Relaxed structures from a DFT study of Li on Zn's site at the prismatic stacking fault on (11-20) in ZnO (P63mc)

They can include metastable forms and reference structures, such as a clean host or a free molecule. Learned potentials proposed many of the starting structures, and made any amorphous part.

A guest at one site (LiO120Zn119, charge -1), relaxed in r2SCAN:
240
Lattice="10.4233 0 0 0 11.2085 0 -2.6058 0 24.4823" pbc="T T T"
Zn -0.019 0.934 0.694
O 3.215 0.937 0.693
Zn 5.194 0.934 0.697
O 8.426 0.936 0.692
O 0.608 4.67 0.691
Zn 2.587 4.673 0.694
O 5.82 4.67 0.693
Zn 7.799 4.672 0.693
Zn -0.019 6.539 0.695
O 3.214 6.542 0.696
Zn 5.193 6.538 0.697
O 8.426 6.541 0.694
O 0.609 10.274 0.692
Zn 2.588 10.277 0.697
O 5.82 10.274 0.695
Zn 7.799 10.276 0.694
O 0.611 1.869 2.308
Zn 2.59 1.873 2.313
O 5.823 1.869 2.312
Zn 7.801 1.871 2.315
Zn -0.016 3.738 2.314
O 3.217 3.742 2.311
Zn 5.196 3.737 2.317
O 8.428 3.74 2.31
O 0.611 7.473 2.309
Zn 2.59 7.477 2.317
O 5.822 7.473 2.312
Zn 7.801 7.476 2.315
Zn -0.016 9.342 2.315
O 3.217 9.346 2.313
Zn 5.195 9.342 2.319
O 8.428 9.344 2.311
Zn -0.011 0.936 3.935
O 3.222 0.942 3.923
Zn 5.201 0.937 3.941
O 8.433 0.94 3.927
O 0.615 4.672 3.925
Zn 2.594 4.678 3.935
O 5.827 4.672 3.929
Zn 7.805 4.675 3.935
Zn -0.012 6.54 3.935
O 3.221 6.547 3.931
Zn 5.2 6.541 3.939
O 8.432 6.544 3.929
O 0.616 10.276 3.924
Zn 2.596 10.282 3.94
O 5.827 10.276 3.93
Zn 7.806 10.28 3.936
O 0.622 1.87 5.542
O 5.837 1.87 5.548
O 8.44 3.745 5.546
O 3.228 3.75 5.545
O 0.622 7.473 5.544
O 5.834 7.473 5.549
O 8.441 9.348 5.545
O 3.229 9.351 5.549
Zn 2.601 1.88 5.552
Zn 7.815 1.875 5.558
Zn -0.004 3.736 5.555
Zn 5.207 3.737 5.559
Zn 2.601 7.484 5.56
Zn 7.812 7.481 5.557
Zn -0.003 9.343 5.555
Zn 5.206 9.344 5.563
O 3.244 0.951 7.144
Zn 0.009 0.927 7.175
Zn 5.218 0.931 7.183
O 8.455 0.945 7.16
O 0.632 4.669 7.159
Zn 2.609 4.691 7.173
O 5.843 4.67 7.165
Zn 7.818 4.684 7.172
Zn 0.001 6.534 7.17
Zn 5.211 6.536 7.177
O 8.447 6.55 7.164
O 3.235 6.558 7.169
O 0.638 10.271 7.154
Zn 2.617 10.295 7.186
O 5.845 10.271 7.166
Zn 7.82 10.289 7.173
O 0.659 1.868 8.766
Zn 2.646 1.867 8.814
O 5.878 1.864 8.781
Zn 7.848 1.873 8.811
Zn 0.027 3.726 8.797
Zn 5.232 3.721 8.803
O 8.472 3.75 8.774
O 3.258 3.755 8.771
O 0.651 7.464 8.773
Zn 2.629 7.509 8.812
O 5.86 7.474 8.78
Zn 7.835 7.493 8.802
Zn 0.034 9.342 8.802
O 8.478 9.35 8.768
O 3.252 9.368 8.791
Zn 5.222 9.35 8.82
Zn 0.103 0.997 10.412
O 3.298 0.997 10.367
Zn 5.226 0.971 10.401
O 8.534 0.998 10.381
O 0.681 4.617 10.382
Zn 2.655 4.629 10.39
O 5.893 4.618 10.384
Zn 7.864 4.637 10.382
Zn 0.047 6.579 10.383
O 3.284 6.595 10.382
Zn 5.252 6.579 10.386
O 8.497 6.6 10.384
O 0.683 10.214 10.377
O 5.927 10.222 10.382
Zn 2.654 10.318 10.425
Zn 7.89 10.255 10.383
O 0.694 0.976 12.249
O 5.941 0.995 12.247
O 8.503 4.613 12.248
O 0.683 6.597 12.249
O 3.326 10.154 12.235
O 8.525 10.208 12.249
Li 2.658 0.944 12.26
Zn 7.904 0.966 12.256
Zn 0.055 4.632 12.257
O 3.288 4.629 12.255
Zn 5.256 4.634 12.26
Zn 2.657 6.585 12.26
O 5.895 6.598 12.252
Zn 7.865 6.571 12.259
Zn 0.087 10.281 12.271
Zn 5.25 10.255 12.253
Zn 0.078 1.858 13.81
Zn 5.195 1.856 13.81
Zn 2.646 3.669 13.819
Zn 7.849 3.71 13.835
Zn 0.033 7.485 13.839
Zn 5.232 7.495 13.837
Zn 7.857 9.336 13.831
Zn 2.645 9.356 13.815
O 3.266 1.847 13.861
O 8.505 1.861 13.865
O 0.661 3.749 13.858
O 5.877 3.734 13.851
O 3.261 7.462 13.87
O 8.478 7.459 13.86
O 0.663 9.34 13.871
O 5.887 9.349 13.861
Zn 2.632 0.927 15.424
O 0.647 0.937 15.482
O 5.866 0.938 15.464
Zn 7.837 0.925 15.455
Zn 0.014 4.671 15.462
O 3.243 4.657 15.464
Zn 5.216 4.668 15.451
O 8.459 4.66 15.47
O 0.637 6.54 15.475
Zn 2.615 6.517 15.463
O 5.85 6.538 15.467
Zn 7.825 6.522 15.464
Zn 0.023 10.286 15.468
O 3.252 10.257 15.481
Zn 5.225 10.287 15.458
O 8.467 10.264 15.475
Zn 0.009 1.866 17.075
O 3.238 1.854 17.092
Zn 5.212 1.863 17.061
O 8.452 1.863 17.09
O 0.633 3.736 17.091
Zn 2.615 3.72 17.065
O 5.842 3.735 17.082
Zn 7.82 3.727 17.074
Zn 0.003 7.472 17.079
O 3.235 7.461 17.092
Zn 5.213 7.47 17.072
O 8.447 7.465 17.088
O 0.631 9.337 17.097
Zn 2.611 9.332 17.076
O 5.844 9.337 17.088
Zn 7.822 9.336 17.074
O 0.622 0.932 18.712
Zn 2.602 0.926 18.692
O 5.834 0.933 18.702
Zn 7.812 0.93 18.693
O -1.984 4.665 18.705
Zn -0.004 4.667 18.695
O 3.227 4.661 18.703
Zn 5.205 4.665 18.689
O 0.621 6.536 18.71
Zn 2.601 6.529 18.696
O 5.833 6.535 18.705
Zn 7.811 6.533 18.695
O -1.984 10.269 18.707
Zn -0.004 10.273 18.699
O 3.229 10.265 18.711
Zn 5.207 10.273 18.692
O -1.991 1.864 20.323
Zn -0.012 1.866 20.317
O 3.221 1.862 20.325
Zn 5.199 1.865 20.31
O 0.616 3.735 20.326
Zn 2.595 3.73 20.312
O 5.827 3.734 20.321
Zn 7.805 3.733 20.314
O -1.991 7.468 20.323
Zn -0.012 7.47 20.317
O 3.221 7.466 20.325
Zn 5.2 7.47 20.313
O 0.615 9.338 20.328
Zn 2.594 9.335 20.318
O 5.827 9.338 20.323
Zn 7.805 9.337 20.315
O 0.611 0.934 21.943
Zn 2.59 0.931 21.936
O 5.822 0.934 21.939
Zn 7.801 0.932 21.935
O -1.995 4.667 21.94
Zn -0.016 4.669 21.936
O 3.216 4.666 21.94
Zn 5.195 4.668 21.932
O 0.611 6.538 21.944
Zn 2.59 6.534 21.937
O 5.822 6.537 21.941
Zn 7.801 6.536 21.936
O -1.995 10.272 21.941
Zn -0.016 10.274 21.938
O 3.217 10.27 21.943
Zn 5.195 10.273 21.934
O -1.998 1.867 23.557
Zn -0.019 1.869 23.556
O 3.214 1.866 23.559
Zn 5.193 1.868 23.554
O 0.608 3.738 23.559
Zn 2.588 3.735 23.556
O 5.82 3.737 23.557
Zn 7.799 3.735 23.555
O -1.998 7.471 23.557
Zn -0.018 7.473 23.558
O 3.214 7.47 23.559
Zn 5.193 7.472 23.555
O 0.608 9.341 23.561
Zn 2.587 9.339 23.559
O 5.82 9.341 23.558
Zn 7.799 9.339 23.556

A guest at one site (LiO120Zn119, charge -1), relaxed in r2SCAN:
240
Lattice="10.4233 0 0 0 11.2085 0 -2.6058 0 24.4823" pbc="T T T"
Zn -0.02 0.934 0.691
O 3.213 0.936 0.695
Zn 5.192 0.933 0.693
O 8.424 0.936 0.693
O 0.607 4.669 0.693
Zn 2.586 4.672 0.692
O 5.819 4.668 0.694
Zn 7.798 4.671 0.689
Zn -0.02 6.538 0.691
O 3.213 6.54 0.695
Zn 5.192 6.537 0.692
O 8.424 6.54 0.693
O 0.607 10.273 0.693
Zn 2.586 10.276 0.693
O 5.819 10.272 0.695
Zn 7.798 10.275 0.69
O 0.607 1.867 2.31
Zn 2.586 1.87 2.313
O 5.819 1.867 2.312
Zn 7.798 1.87 2.311
Zn -0.02 3.736 2.311
O 3.213 3.739 2.312
Zn 5.192 3.736 2.313
O 8.424 3.739 2.31
O 0.607 7.471 2.31
Zn 2.586 7.474 2.314
O 5.819 7.471 2.313
Zn 7.798 7.473 2.312
Zn -0.02 9.34 2.312
O 3.213 9.343 2.313
Zn 5.192 9.34 2.314
O 8.424 9.343 2.311
Zn -0.017 0.933 3.932
O 3.216 0.938 3.929
Zn 5.194 0.933 3.935
O 8.427 0.938 3.928
O 0.61 4.669 3.926
Zn 2.589 4.674 3.934
O 5.821 4.668 3.93
Zn 7.8 4.673 3.933
Zn -0.017 6.537 3.933
O 3.216 6.543 3.93
Zn 5.195 6.537 3.936
O 8.427 6.542 3.928
O 0.609 10.273 3.927
Zn 2.589 10.278 3.934
O 5.821 10.273 3.93
Zn 7.8 10.277 3.933
O 0.615 1.865 5.545
O 5.826 1.865 5.548
O 3.221 3.744 5.548
O 8.433 3.742 5.546
O 0.615 7.47 5.545
O 5.826 7.469 5.55
O 3.221 9.347 5.547
O 8.432 9.346 5.546
Zn 2.595 1.875 5.554
Zn 7.805 1.873 5.554
Zn -0.011 3.734 5.553
Zn 5.2 3.735 5.557
Zn 2.594 7.478 5.557
Zn 7.805 7.477 5.555
Zn -0.012 9.338 5.553
Zn 5.199 9.338 5.557
Zn -0.006 0.925 7.169
O 3.23 0.943 7.161
Zn 5.206 0.924 7.173
O 8.441 0.943 7.162
O 0.625 4.664 7.158
Zn 2.602 4.688 7.174
O 5.838 4.665 7.164
Zn 7.814 4.683 7.172
Zn -0.004 6.53 7.171
Zn 5.206 6.531 7.178
O 8.442 6.549 7.163
O 3.23 6.553 7.165
O 0.623 10.268 7.161
Zn 2.6 10.286 7.174
O 5.834 10.265 7.167
Zn 7.81 10.285 7.171
O 0.644 1.861 8.771
Zn 2.622 1.882 8.801
O 5.856 1.861 8.776
Zn 7.833 1.88 8.802
Zn 0.02 3.733 8.804
O 3.253 3.747 8.77
Zn 5.229 3.734 8.809
O 8.465 3.746 8.774
O 0.643 7.464 8.773
Zn 2.621 7.482 8.817
O 5.856 7.462 8.784
Zn 7.831 7.48 8.807
Zn 0.014 9.329 8.801
Zn 5.221 9.328 8.81
O 3.246 9.357 8.779
O 8.459 9.351 8.775
Zn 0.046 0.972 10.386
O 3.282 1 10.383
Zn 5.253 0.978 10.394
O 8.496 0.994 10.382
O 0.688 4.617 10.375
Zn 2.673 4.613 10.412
O 5.899 4.604 10.392
Zn 7.866 4.631 10.396
Zn 0.05 6.566 10.392
O 3.288 6.607 10.388
Zn 5.248 6.56 10.4
O 8.5 6.599 10.383
O 0.674 10.216 10.379
Zn 2.645 10.249 10.397
O 5.888 10.221 10.386
Zn 7.857 10.244 10.388
O 0.684 0.985 12.242
O 3.278 4.585 12.247
O 8.537 4.611 12.24
O 0.693 6.606 12.245
O 3.289 10.226 12.248
O 8.502 10.214 12.247
Zn 2.666 1.019 12.273
O 5.905 1.003 12.251
Zn 7.874 0.974 12.268
Zn 0.111 4.616 12.275
Zn 5.21 4.621 12.278
Zn 2.667 6.493 12.299
O 5.906 6.59 12.255
Zn 7.874 6.55 12.268
Zn 0.053 10.25 12.264
Zn 5.254 10.26 12.27
Zn 0.083 1.915 13.841
Zn 5.207 1.909 13.838
Li 2.643 3.72 13.842
Zn 7.888 3.728 13.837
Zn 0.043 7.475 13.842
Zn 5.243 7.478 13.842
Zn 2.641 9.335 13.839
Zn 7.85 9.327 13.841
O 3.273 1.866 13.856
O 8.508 1.854 13.856
O 0.679 3.746 13.859
O 5.92 3.748 13.854
O 3.271 7.474 13.861
O 8.486 7.464 13.858
O 0.661 9.349 13.858
O 5.875 9.351 13.858
Zn 2.638 0.958 15.435
Zn 0.069 4.665 15.438
Zn 5.2 4.67 15.444
O 0.653 0.935 15.475
O 5.872 0.946 15.463
Zn 7.844 0.931 15.458
O 3.268 4.671 15.473
O 8.495 4.667 15.474
Zn 2.638 6.491 15.46
O 5.874 6.543 15.468
Zn 7.846 6.517 15.469
O 0.654 6.555 15.476
Zn 0.023 10.29 15.468
O 3.252 10.274 15.472
Zn 5.224 10.298 15.465
O 8.467 10.266 15.469
Zn 2.635 3.741 17.033
Zn 0.025 1.875 17.073
O 3.252 1.862 17.094
Zn 5.227 1.877 17.067
O 8.466 1.864 17.087
O 0.648 3.738 17.096
O 5.867 3.739 17.081
Zn 7.842 3.737 17.067
Zn 0.018 7.472 17.078
O 3.246 7.477 17.088
Zn 5.221 7.47 17.066
O 8.461 7.472 17.091
O 0.638 9.344 17.092
Zn 2.618 9.34 17.072
O 5.851 9.343 17.084
Zn 7.829 9.337 17.075
O 0.631 0.934 18.711
Zn 2.611 0.935 18.69
O 5.845 0.935 18.703
Zn 7.823 0.936 18.69
O -1.969 4.67 18.707
Zn 0.011 4.67 18.691
O 3.238 4.663 18.706
Zn 5.214 4.667 18.679
O 0.635 6.54 18.711
Zn 2.616 6.53 18.685
O 5.843 6.539 18.702
Zn 7.821 6.535 18.693
O -1.976 10.273 18.707
Zn 0.004 10.277 18.696
O 3.236 10.273 18.709
Zn 5.214 10.276 18.69
O -1.983 1.867 20.324
Zn -0.004 1.87 20.313
O 3.229 1.864 20.327
Zn 5.207 1.869 20.308
O 0.623 3.737 20.328
Zn 2.603 3.734 20.306
O 5.835 3.737 20.319
Zn 7.813 3.736 20.309
O -1.983 7.471 20.324
Zn -0.004 7.471 20.314
O 3.228 7.469 20.323
Zn 5.206 7.47 20.308
O 0.622 9.341 20.327
Zn 2.601 9.337 20.311
O 5.833 9.34 20.322
Zn 7.812 9.339 20.312
O 0.615 0.934 21.944
Zn 2.594 0.932 21.933
O 5.826 0.934 21.939
Zn 7.805 0.934 21.931
O -1.991 4.669 21.941
Zn -0.012 4.67 21.933
O 3.221 4.667 21.942
Zn 5.199 4.669 21.927
O 0.615 6.539 21.944
Zn 2.595 6.535 21.931
O 5.826 6.539 21.94
Zn 7.805 6.537 21.932
O -1.991 10.273 21.941
Zn -0.012 10.275 21.934
O 3.22 10.271 21.942
Zn 5.199 10.274 21.93
O -1.996 1.867 23.558
Zn -0.017 1.869 23.554
O 3.216 1.866 23.56
Zn 5.194 1.868 23.551
O 0.61 3.737 23.561
Zn 2.589 3.735 23.552
O 5.821 3.737 23.556
Zn 7.8 3.736 23.552
O -1.996 7.471 23.559
Zn -0.017 7.473 23.554
O 3.215 7.47 23.559
Zn 5.194 7.472 23.551
O 0.61 9.341 23.561
Zn 2.589 9.338 23.554
O 5.821 9.341 23.558
Zn 7.8 9.34 23.553

A guest at one site (LiO120Zn119, charge -1), relaxed in r2SCAN:
240
Lattice="10.4233 0 0 0 11.2085 0 -2.6058 0 24.4823" pbc="T T T"
Zn -0.017 0.933 0.688
O 3.217 0.935 0.697
Zn 5.196 0.932 0.688
O 8.428 0.935 0.692
O 0.611 4.668 0.694
Zn 2.59 4.67 0.69
O 5.822 4.667 0.694
Zn 7.801 4.669 0.686
Zn -0.017 6.537 0.688
O 3.216 6.539 0.696
Zn 5.196 6.535 0.689
O 8.428 6.538 0.693
O 0.611 10.273 0.694
Zn 2.59 10.275 0.69
O 5.822 10.272 0.697
Zn 7.801 10.274 0.687
O 0.608 1.866 2.311
Zn 2.587 1.869 2.311
O 5.82 1.865 2.313
Zn 7.799 1.868 2.307
Zn -0.019 3.735 2.308
O 3.214 3.737 2.314
Zn 5.193 3.734 2.309
O 8.426 3.737 2.311
O 0.608 7.47 2.311
Zn 2.587 7.473 2.31
O 5.82 7.469 2.313
Zn 7.799 7.472 2.308
Zn -0.019 9.339 2.308
O 3.214 9.341 2.313
Zn 5.193 9.338 2.311
O 8.426 9.341 2.311
Zn -0.019 0.932 3.929
O 3.214 0.937 3.93
Zn 5.193 0.932 3.932
O 8.426 0.936 3.928
O 0.608 4.667 3.928
Zn 2.588 4.672 3.932
O 5.82 4.667 3.93
Zn 7.799 4.671 3.929
Zn -0.019 6.536 3.929
O 3.214 6.54 3.93
Zn 5.193 6.535 3.931
O 8.426 6.54 3.928
O 0.608 10.272 3.927
Zn 2.588 10.276 3.931
O 5.82 10.271 3.93
Zn 7.799 10.276 3.929
O 0.611 1.864 5.545
O 5.823 1.863 5.549
Zn 7.801 1.872 5.55
Zn -0.016 3.732 5.55
O 3.217 3.741 5.549
O 8.428 3.74 5.547
O 0.611 7.468 5.545
O 5.822 7.467 5.548
Zn 7.801 7.476 5.55
Zn -0.016 9.336 5.549
O 3.217 9.345 5.547
O 8.428 9.344 5.546
Zn 2.59 1.872 5.552
Zn 5.196 3.732 5.553
Zn 2.59 7.476 5.551
Zn 5.196 9.336 5.552
Zn -0.012 0.923 7.167
O 3.224 0.944 7.163
Zn 5.2 0.924 7.172
O 8.435 0.943 7.162
O 0.617 4.662 7.161
Zn 2.594 4.68 7.171
O 5.828 4.661 7.165
Zn 7.805 4.68 7.168
Zn -0.013 6.527 7.166
O 3.222 6.546 7.163
Zn 5.199 6.528 7.17
O 8.433 6.546 7.162
O 0.618 10.266 7.159
Zn 2.594 10.287 7.168
O 5.829 10.266 7.164
Zn 7.805 10.286 7.167
O 0.637 1.86 8.77
Zn 2.614 1.875 8.808
O 5.846 1.859 8.779
Zn 7.823 1.876 8.802
Zn 0.005 3.727 8.799
O 3.239 3.747 8.78
Zn 5.216 3.727 8.805
O 8.451 3.746 8.776
O 0.633 7.462 8.772
Zn 2.61 7.483 8.801
O 5.844 7.462 8.778
Zn 7.82 7.483 8.799
Zn 0.005 9.332 8.798
Zn 5.216 9.333 8.805
O 8.452 9.35 8.773
O 3.24 9.35 8.773
Zn 0.038 0.972 10.387
O 3.274 0.99 10.386
Zn 5.243 0.971 10.399
O 8.489 0.993 10.381
O 0.666 4.613 10.38
Zn 2.639 4.636 10.396
O 5.876 4.612 10.388
Zn 7.846 4.636 10.388
Zn 0.029 6.574 10.386
O 3.27 6.601 10.383
Zn 5.239 6.573 10.393
O 8.481 6.599 10.382
O 0.667 10.214 10.377
Zn 2.637 10.243 10.39
O 5.883 10.215 10.384
Zn 7.852 10.243 10.389
O 0.681 0.994 12.236
O 8.493 4.613 12.245
O 0.67 6.6 12.243
O 3.288 10.198 12.237
O 8.501 10.212 12.244
Zn 2.662 0.963 12.295
O 5.901 0.995 12.251
Zn 7.869 0.968 12.27
Zn 0.044 4.635 12.264
O 3.276 4.623 12.254
Zn 5.244 4.636 12.274
Zn 2.643 6.575 12.271
O 5.885 6.6 12.251
Zn 7.855 6.569 12.266
Zn 5.255 10.249 12.272
Zn 0.051 10.25 12.267
O 3.273 1.859 13.848
O 8.505 1.863 13.848
Zn 7.853 3.714 13.846
Zn 0.032 7.489 13.847
Zn 5.233 7.498 13.85
Zn 0.081 1.859 13.875
Zn 5.208 1.864 13.863
Zn 2.648 3.685 13.858
O 5.879 3.741 13.856
O 0.663 3.752 13.851
O 3.261 7.474 13.854
O 8.476 7.463 13.856
O 0.662 9.345 13.851
Zn 7.855 9.339 13.856
Zn 2.648 9.369 13.88
O 5.882 9.356 13.861
O 0.661 0.943 15.47
Li 2.635 0.93 15.471
O 5.909 0.944 15.467
Zn 7.877 0.925 15.473
Zn 0.03 4.676 15.471
O 3.257 4.677 15.467
Zn 5.23 4.676 15.471
O 8.472 4.665 15.467
O 0.649 6.547 15.469
Zn 2.629 6.537 15.474
O 5.86 6.548 15.468
Zn 7.836 6.526 15.473
Zn 0.071 10.32 15.475
O 3.264 10.27 15.471
Zn 5.196 10.315 15.474
O 8.496 10.262 15.47
Zn 0.069 1.856 17.055
O 3.262 1.873 17.092
Zn 5.196 1.861 17.058
O 8.492 1.871 17.093
O 0.65 3.749 17.091
Zn 2.637 3.696 17.066
O 5.869 3.737 17.082
Zn 7.844 3.723 17.079
Zn 0.022 7.48 17.082
O 3.249 7.479 17.093
Zn 5.224 7.489 17.078
O 8.464 7.469 17.087
O 0.65 9.337 17.095
O 5.869 9.348 17.084
Zn 7.844 9.345 17.073
Zn 2.637 9.375 17.055
O 0.646 0.934 18.717
Zn 2.632 0.943 18.653
O 5.865 0.936 18.7
Zn 7.839 0.938 18.687
O -1.965 4.672 18.708
Zn 0.016 4.668 18.695
O 3.243 4.676 18.702
Zn 5.218 4.666 18.683
O 0.636 6.54 18.711
Zn 2.616 6.539 18.692
O 5.848 6.539 18.702
Zn 7.826 6.537 18.694
O -1.96 10.274 18.708
Zn 0.022 10.28 18.694
O 3.25 10.271 18.717
Zn 5.225 10.282 18.689
O -1.971 1.869 20.327
Zn 0.01 1.867 20.31
O 3.237 1.863 20.326
Zn 5.212 1.864 20.297
O 0.634 3.737 20.328
Zn 2.615 3.729 20.3
O 5.842 3.736 20.319
Zn 7.82 3.734 20.31
O -1.977 7.472 20.325
Zn 0.003 7.473 20.314
O 3.235 7.471 20.328
Zn 5.213 7.472 20.308
O 0.63 9.339 20.331
Zn 2.61 9.342 20.31
O 5.844 9.339 20.323
Zn 7.822 9.343 20.309
O 0.623 0.934 21.948
Zn 2.602 0.932 21.925
O 5.834 0.935 21.938
Zn 7.813 0.935 21.928
O -1.984 4.669 21.942
Zn -0.004 4.669 21.931
O 3.227 4.666 21.94
Zn 5.205 4.667 21.925
O 0.621 6.538 21.945
Zn 2.601 6.534 21.93
O 5.833 6.537 21.94
Zn 7.811 6.537 21.93
O -1.983 10.274 21.943
Zn -0.004 10.276 21.933
O 3.229 10.271 21.947
Zn 5.207 10.275 21.927
Zn 5.2 1.867 23.545
Zn 2.595 3.733 23.548
Zn 7.806 3.735 23.549
Zn 5.199 7.472 23.548
Zn 7.805 9.34 23.55
O -1.991 1.867 23.56
Zn -0.011 1.868 23.552
O 3.221 1.865 23.56
O 0.616 3.737 23.562
O 5.827 3.736 23.557
O -1.991 7.471 23.56
Zn -0.012 7.472 23.552
O 3.221 7.469 23.561
O 0.615 9.34 23.563
Zn 2.594 9.338 23.552
O 5.827 9.34 23.558

A guest at one site (LiO120Zn119, charge -1), relaxed in r2SCAN:
240
Lattice="10.4233 0 0 0 11.2085 0 -2.6058 0 24.4823" pbc="T T T"
Zn 0.004 0.936 0.707
O 3.239 0.932 0.693
Zn 5.217 0.936 0.707
O 8.448 0.932 0.686
O 0.632 4.665 0.69
Zn 2.607 4.666 0.718
O 5.847 4.671 0.689
Zn 7.828 4.669 0.706
Zn 0.01 6.531 0.716
O 3.237 6.537 0.696
Zn 5.215 6.536 0.706
O 8.452 6.539 0.688
O 0.63 10.273 0.689
Zn 2.607 10.274 0.708
O 5.841 10.274 0.69
Zn 7.821 10.275 0.702
O 0.646 1.866 2.3
Zn 2.621 1.874 2.328
O 5.859 1.868 2.308
Zn 7.841 1.872 2.323
O 3.26 3.737 2.316
Zn 5.234 3.741 2.329
O 8.465 3.735 2.299
O 0.638 7.479 2.313
Zn 2.613 7.467 2.332
O 5.853 7.475 2.307
Zn 7.834 7.469 2.321
Zn 0.011 9.342 2.326
O 3.244 9.34 2.314
Zn 5.222 9.34 2.322
O 8.454 9.341 2.306
Zn 0.028 3.746 2.364
O 3.264 0.94 3.932
Zn 5.239 0.941 3.942
O 8.469 0.929 3.922
O 0.657 4.677 3.924
O 5.887 4.675 3.922
Zn 0.033 6.501 3.949
O 3.264 6.537 3.932
Zn 5.239 6.527 3.935
O 8.469 6.548 3.924
O 0.644 10.284 3.923
Zn 2.619 10.29 3.937
O 5.859 10.273 3.928
Zn 7.84 10.281 3.934
Zn 0.032 0.971 3.962
Zn 2.592 4.661 3.957
Zn 7.888 4.656 3.961
O 0.658 1.867 5.548
Zn 2.593 1.9 5.548
O 5.89 1.86 5.548
Zn 7.89 1.906 5.548
Li 0.03 3.737 5.548
O 3.304 3.74 5.547
Zn 5.274 3.734 5.547
O 8.478 3.74 5.547
O 0.652 7.487 5.547
Zn 2.627 7.472 5.547
O 5.867 7.473 5.547
Zn 7.849 7.472 5.547
Zn 0.025 9.349 5.547
O 3.255 9.346 5.548
Zn 5.232 9.336 5.547
O 8.467 9.345 5.547
Zn 5.239 0.931 7.148
Zn 0.032 0.961 7.128
Zn 2.591 4.669 7.133
Zn 7.887 4.664 7.128
Zn 0.032 6.49 7.138
O 3.266 0.946 7.163
O 8.47 0.935 7.173
O 0.658 4.668 7.168
O 5.889 4.667 7.172
O 3.266 6.543 7.162
Zn 5.239 6.517 7.154
O 8.471 6.555 7.169
O 0.646 10.276 7.172
Zn 2.619 10.299 7.153
O 5.861 10.266 7.167
Zn 7.84 10.29 7.156
Zn 0.04 3.737 8.739
O 0.658 1.856 8.788
Zn 2.631 1.884 8.777
O 5.871 1.858 8.781
Zn 7.851 1.882 8.781
O 3.272 3.747 8.773
Zn 5.244 3.731 8.774
O 8.478 3.744 8.788
O 0.65 7.467 8.775
Zn 2.624 7.475 8.771
O 5.866 7.464 8.78
Zn 7.845 7.477 8.782
Zn 0.022 9.33 8.779
O 3.256 9.348 8.775
Zn 5.232 9.329 8.782
O 8.467 9.349 8.782
Zn 0.032 0.968 10.368
O 3.274 0.993 10.386
Zn 5.245 0.966 10.366
O 8.483 0.993 10.392
O 0.666 4.598 10.389
Zn 2.634 4.636 10.357
O 5.883 4.608 10.389
Zn 7.857 4.637 10.367
Zn 0.037 6.556 10.356
O 3.273 6.599 10.383
Zn 5.243 6.564 10.366
O 8.488 6.6 10.391
O 0.665 10.211 10.39
Zn 2.635 10.243 10.364
O 5.877 10.212 10.388
Zn 7.849 10.244 10.369
Zn 2.629 0.967 12.244
Zn 7.841 0.968 12.25
Zn 0.025 4.63 12.243
O 3.265 4.608 12.245
Zn 5.235 4.633 12.245
O 0.658 6.595 12.247
Zn 2.627 6.568 12.242
O 5.87 6.597 12.25
Zn 7.842 6.571 12.248
Zn 0.022 10.238 12.247
O 3.263 10.212 12.248
Zn 5.233 10.239 12.247
O 0.658 0.99 12.253
O 5.869 0.992 12.251
O 8.476 4.611 12.254
O 8.474 10.213 12.253
Zn -0.001 1.875 13.837
Zn 5.209 1.876 13.835
Zn 2.605 3.727 13.831
Zn 7.816 3.726 13.837
Zn -0.001 7.477 13.832
Zn 5.209 7.479 13.834
Zn 2.603 9.328 13.833
Zn 7.815 9.328 13.837
O 3.233 1.856 13.857
O 8.445 1.857 13.861
O 0.628 3.744 13.859
O 5.839 3.744 13.858
O 3.232 7.459 13.855
O 8.445 7.461 13.86
O 0.627 9.347 13.859
O 5.838 9.348 13.858
O 0.612 0.94 15.472
Zn 2.588 0.921 15.467
O 5.823 0.94 15.47
Zn 7.8 0.921 15.47
Zn -0.017 4.679 15.469
O 3.217 4.659 15.469
Zn 5.194 4.679 15.468
O 8.43 4.659 15.473
O 0.612 6.545 15.47
Zn 2.588 6.525 15.466
O 5.823 6.545 15.47
Zn 7.8 6.525 15.47
Zn -0.017 10.282 15.469
O 3.217 10.263 15.469
Zn 5.194 10.283 15.468
O 8.429 10.263 15.472
Zn -0.019 1.87 17.087
O 3.213 1.861 17.085
Zn 5.192 1.87 17.085
O 8.425 1.861 17.087
O 0.608 3.738 17.087
Zn 2.587 3.73 17.084
O 5.819 3.738 17.085
Zn 7.799 3.73 17.087
Zn -0.019 7.473 17.086
O 3.213 7.465 17.085
Zn 5.192 7.474 17.085
O 8.425 7.465 17.087
O 0.608 9.342 17.087
Zn 2.587 9.334 17.085
O 5.819 9.342 17.085
Zn 7.798 9.334 17.087
O 0.607 0.934 18.706
Zn 2.586 0.93 18.706
O 5.819 0.934 18.703
Zn 7.798 0.929 18.707
Zn -0.019 4.669 18.709
O 3.213 4.665 18.703
Zn 5.192 4.67 18.706
O 8.425 4.665 18.705
O 0.607 6.539 18.705
Zn 2.586 6.534 18.706
O 5.819 6.538 18.703
Zn 7.798 6.534 18.708
Zn -0.019 10.274 18.708
O 3.213 10.27 18.703
Zn 5.192 10.274 18.706
O 8.425 10.269 18.705
O -1.996 1.864 20.32
Zn -0.017 1.867 20.329
O 3.216 1.865 20.32
Zn 5.195 1.867 20.326
O 0.61 3.736 20.324
Zn 2.589 3.734 20.327
O 5.822 3.735 20.319
Zn 7.801 3.733 20.329
O -1.996 7.467 20.323
Zn -0.017 7.47 20.33
O 3.215 7.469 20.321
Zn 5.195 7.471 20.326
O 0.61 9.339 20.323
Zn 2.589 9.337 20.327
O 5.821 9.34 20.32
Zn 7.801 9.336 20.328
O 0.615 0.933 21.941
Zn 2.594 0.932 21.948
O 5.826 0.933 21.936
Zn 7.806 0.93 21.948
O -1.991 4.666 21.939
O 3.221 4.668 21.938
Zn 5.2 4.669 21.946
O 0.615 6.537 21.941
Zn 2.594 6.536 21.948
O 5.827 6.538 21.937
O -1.991 10.27 21.938
O 3.22 10.272 21.938
Zn 5.199 10.273 21.946
Zn -0.012 4.668 21.953
Zn 7.806 6.534 21.951
Zn -0.012 10.273 21.95
O -1.983 1.864 23.552
Zn -0.005 1.868 23.572
O 3.228 1.867 23.555
Zn 5.208 1.868 23.566
O 0.623 3.736 23.561
Zn 2.601 3.736 23.57
O 5.834 3.735 23.551
Zn 7.814 3.734 23.574
O -1.984 7.468 23.559
Zn -0.006 7.469 23.573
O 3.228 7.471 23.555
Zn 5.208 7.47 23.567
O 0.621 9.339 23.558
Zn 2.6 9.339 23.568
O 5.833 9.339 23.553
Zn 7.813 9.336 23.569
